Relaxed point defects in Be2Ge2As3P (C2)

Each is one defect in a periodic cell, named by the atoms that it adds and removes. Nearby atoms may have rearranged, and its site needn't be the most stable one. Unless it was free, the lattice is the bulk crystal's, which may come from another functional.

Ge in place of one Be atom (As18Be11Ge13P6), loosely relaxed in r2SCAN:
48
Lattice="5.9919 8.0244 -0.0083 5.9919 -8.0244 -0.0083 4.7479 0 -9.5721" pbc="T T T"
As 10.739 1.443 -9.561
Be 14.912 0.004 -9.008
Be 8.966 -2.673 -8.899
Be 8.966 2.691 -8.907
As 13.227 3.959 -8.554
As 13.208 -1.381 -8.522
As 7.225 1.303 -8.531
Ge 11.335 -5.383 -7.791
Ge 11.336 -0.066 -7.766
Ge 11.321 5.268 -7.793
P 9.46 -6.68 -7.381
P 9.586 -1.499 -7.179
P 9.557 3.836 -7.162
Ge 7.741 -5.334 -6.571
Ge 7.859 -0.029 -6.611
Ge 7.735 5.218 -6.595
Ge 3.881 -0.728 -6.371
As 6.121 -1.494 -5.819
As 11.886 1.313 -5.838
As 5.843 3.923 -5.82
Be 10.156 -2.665 -5.442
Be 10.154 2.689 -5.429
As 8.364 1.472 -4.786
As 8.392 -3.883 -4.739
As 8.219 6.689 -4.69
Be 12.54 0.06 -4.098
Be 6.534 2.629 -4.106
Be 6.623 -2.698 -4.025
As 4.802 1.221 -3.775
As 4.859 -4.04 -3.716
As 10.854 -1.369 -3.746
Ge 9 -5.438 -2.956
Ge 8.943 -0.074 -3.013
Ge 8.94 5.223 -2.898
P 7.192 -6.829 -2.375
P 7.187 -1.48 -2.368
P 7.158 3.794 -2.378
Ge 5.423 -5.41 -1.8
Ge 5.407 -0.049 -1.82
Ge 5.425 5.276 -1.818
As 9.498 1.299 -1.117
As 3.529 -1.373 -1.022
As 3.526 3.996 -1.039
Be 7.79 -2.644 -0.665
Be 1.79 0.001 -0.657
Be 7.771 2.648 -0.654
As 6.012 -3.86 -0.013
As 5.992 6.809 -0.017

Ge in place of one Be atom (As18Be11Ge13P6, charge +2), relaxed in HSE06:
48
Lattice="5.9919 8.0244 -0.0083 5.9919 -8.0244 -0.0083 4.7479 0 -9.5721" pbc="T T T"
As 10.747 1.443 -9.573
Be 14.944 -0.034 -8.975
Be 8.965 -2.673 -8.917
Be 8.963 2.668 -8.935
As 13.213 -1.371 -8.553
As 7.233 1.296 -8.554
As 13.231 3.967 -8.558
Ge 11.371 -5.383 -7.797
Ge 11.326 -0.075 -7.772
Ge 11.299 5.233 -7.846
P 9.518 -6.773 -7.299
P 9.567 -1.509 -7.196
P 9.557 3.82 -7.195
Ge 7.778 5.238 -6.678
Ge 7.726 -5.388 -6.592
Ge 7.849 -0.026 -6.637
As 6.033 -1.49 -5.905
As 11.865 1.293 -5.85
As 5.886 3.982 -5.845
Be 10.151 -2.659 -5.461
Be 10.143 2.675 -5.452
Ge 4.166 -0.016 -5.43
As 8.376 -3.894 -4.801
As 8.375 1.443 -4.789
As 8.23 6.689 -4.755
Be 6.635 2.71 -4.167
Be 6.59 -2.705 -4.084
Be 12.53 0.045 -4.125
As 10.838 -1.378 -3.757
As 10.852 3.953 -3.752
As 4.886 1.396 -3.6
Ge 8.88 -5.384 -2.959
Ge 8.952 -0.076 -2.984
Ge 8.976 5.227 -2.932
P 7.164 -6.858 -2.391
P 7.191 -1.51 -2.402
P 7.172 3.837 -2.398
Ge 5.402 -5.429 -1.813
Ge 5.429 -0.12 -1.763
Ge 5.405 5.277 -1.838
As 9.502 1.294 -1.069
As 3.506 -1.383 -1.042
As 3.521 3.98 -1.047
Be 7.774 -2.676 -0.672
Be 1.778 -0.003 -0.665
Be 7.772 2.661 -0.674
As 5.988 -3.896 -0.023
As 5.994 6.792 -0.034

Ge in place of one Be atom (As18Be11Ge13P6), relaxed in HSE06:
48
Lattice="5.9919 8.0244 -0.0083 5.9919 -8.0244 -0.0083 4.7479 0 -9.5721" pbc="T T T"
As 10.739 1.439 -9.564
Be 14.915 0.01 -9.012
Be 8.97 -2.668 -8.902
Be 8.971 2.692 -8.906
As 13.235 3.962 -8.563
As 13.212 -1.375 -8.528
As 7.229 1.307 -8.537
Ge 11.349 -5.371 -7.789
Ge 11.338 -0.063 -7.761
Ge 11.325 5.26 -7.788
P 9.459 -6.666 -7.39
P 9.587 -1.499 -7.176
P 9.554 3.839 -7.16
Ge 7.728 -5.326 -6.574
Ge 7.864 -0.022 -6.617
Ge 7.729 5.22 -6.606
Ge 3.874 -0.735 -6.379
As 6.129 -1.499 -5.821
As 11.88 1.311 -5.831
As 5.843 3.924 -5.807
Be 10.155 -2.667 -5.438
Be 10.148 2.687 -5.427
As 8.36 1.468 -4.779
As 8.396 -3.891 -4.736
As 8.212 6.677 -4.687
Be 12.54 0.058 -4.095
Be 6.529 2.625 -4.097
Be 6.627 -2.701 -4.025
As 4.8 1.214 -3.795
As 4.859 -4.04 -3.719
As 10.854 -1.37 -3.745
Ge 9.01 -5.442 -2.951
Ge 8.944 -0.078 -3.006
Ge 8.949 5.226 -2.885
P 7.198 -6.833 -2.374
P 7.184 -1.481 -2.365
P 7.16 3.8 -2.381
Ge 5.423 -5.414 -1.807
Ge 5.405 -0.041 -1.83
Ge 5.42 5.273 -1.82
As 9.496 1.305 -1.117
As 3.533 -1.362 -1.017
As 3.521 3.994 -1.033
Be 7.786 -2.646 -0.66
Be 1.783 -0.003 -0.652
Be 7.767 2.651 -0.656
As 6.007 -3.867 -0.017
As 5.988 6.8 -0.012

Ge in place of one Be atom (As18Be11Ge13P6, charge +1, atomic moments summing to 0.4 μB), relaxed in HSE06:
48
Lattice="5.9919 8.0244 -0.0083 5.9919 -8.0244 -0.0083 4.7479 0 -9.5721" pbc="T T T"
As 10.743 1.439 -9.574
Be 14.945 -0.022 -8.973
Be 8.966 -2.674 -8.919
Be 8.964 2.669 -8.933
As 7.238 1.292 -8.559
As 13.239 3.955 -8.565
As 13.226 -1.37 -8.544
Ge 11.372 -5.366 -7.822
Ge 11.323 -0.081 -7.766
Ge 11.303 5.237 -7.846
P 9.526 -6.73 -7.343
P 9.562 -1.517 -7.19
P 9.554 3.829 -7.195
Ge 7.774 5.245 -6.66
Ge 7.736 -5.386 -6.603
Ge 7.834 -0.034 -6.633
As 6.025 -1.503 -5.894
As 11.871 1.284 -5.843
As 5.881 3.967 -5.841
Be 10.149 -2.67 -5.457
Be 10.151 2.676 -5.457
Ge 4.151 -0.009 -5.446
As 8.369 -3.894 -4.797
As 8.382 1.448 -4.8
As 8.236 6.67 -4.727
Be 6.632 2.698 -4.164
Be 6.584 -2.701 -4.082
Be 12.539 0.029 -4.126
As 10.84 -1.378 -3.761
As 10.842 3.966 -3.751
As 4.887 1.416 -3.595
Ge 8.95 -0.069 -2.987
Ge 8.883 -5.384 -2.949
Ge 8.951 5.214 -2.912
P 7.169 -6.87 -2.39
P 7.203 -1.516 -2.409
P 7.162 3.79 -2.389
Ge 5.403 -5.424 -1.816
Ge 5.426 -0.122 -1.781
Ge 5.412 5.266 -1.838
As 9.499 1.296 -1.062
As 3.505 -1.379 -1.034
As 3.517 3.991 -1.039
Be 7.791 -2.652 -0.68
Be 1.78 -0.004 -0.664
Be 7.766 2.647 -0.664
As 6.002 -3.862 -0.044
As 5.988 6.799 -0.032
